Rb3NaCuI5 (Imm2)

This crystal was built from Rb3Li2I5 (Imm2; itself a constructed crystal) by replacing Li by Na, then replacing 50% of the Na by Cu in an ordered pattern.

Method
We optimised the atoms and lattice with plane-wave HSE06 in our DFT code, keeping the symmetry. For comparison we relaxed it with r2SCAN (our DFT code).

Computing times, on virtual CPUs of a shared Intel Xeon server
Method | k-points | One run
HSE06 (our DFT code) | 4×4×4 | 90 s on 6 CPUs
r2SCAN (our DFT code) | 5×5×5 | 3.9 min on 1 CPU
r2SCAN+rVV10 (our DFT code) | 5×5×5 | 2 min on 1 CPU
M05 (VASP) | 3×3×3 | not given
One run is the wall time to compute the 10-atom cell from scratch, at fixed geometry with those k-points, plus any analysis of its bands, orbitals and charges, which differs between methods. Semilocal runs correct the energies, forces and stresses of HSE06 (our DFT code) for a coarse k-mesh, and a single run's time leaves them out.

A machine-learned potential finds that this structure, once disturbed, distorts and gains at least 10 meV per atom. Spin-orbit coupling is left out of the properties listed below, though the crystal holds I. The formation energy's elemental references include the I2 molecule. The HSE06 k-mesh is coarse, which can put its gap about 0.05 eV off.

Properties
Band gap (eV): HSE06 gives 3.04, r2SCAN gives 2.11
Formation energy (eV/atom): HSE06 gives −1.343, r2SCAN gives −1.426
Volume per atom (Å³): HSE06 gives 40.46, r2SCAN gives 39.60
Harmonic-mean electron mass (m_e): r2SCAN gives 0.320

In HSE06 the gap is indirect. AK13 in the program VASP disagrees on the harmonic-mean electron mass, giving 0.727 m_e. M05 typically makes a semiconductor's gap 0.8 eV too wide. The hybrid M05 in the program VASP disagrees on the band gap, giving 4.00 eV.

Stability
At 0 K, HSE06 finds it unstable, with imaginary vibration at the zone centre (down to 69i cm⁻¹).

Structure
{"space_group": "Imm2 (No. 44)", "abc_angstrom": [4.583, 6.451, 27.371], "angles": [90, 90, 90], "sites": [["Cu", "2b", 0.5, 0, 0.2138], ["Na", "2b", 0, 0.5, 0.284], ["Rb", "2a", 0, 0, 0.0053], ["Rb", "2b", 0.5, 0, 0.3864], ["Rb", "2b", 0, 0.5, 0.1149], ["I", "2a", 0, 0, 0.5014], ["I", "2a", 0, 0, 0.7153], ["I", "2a", 0, 0, 0.2668], ["I", "2b", 0.5, 0, 0.118], ["I", "2b", 0, 0.5, 0.3942]]}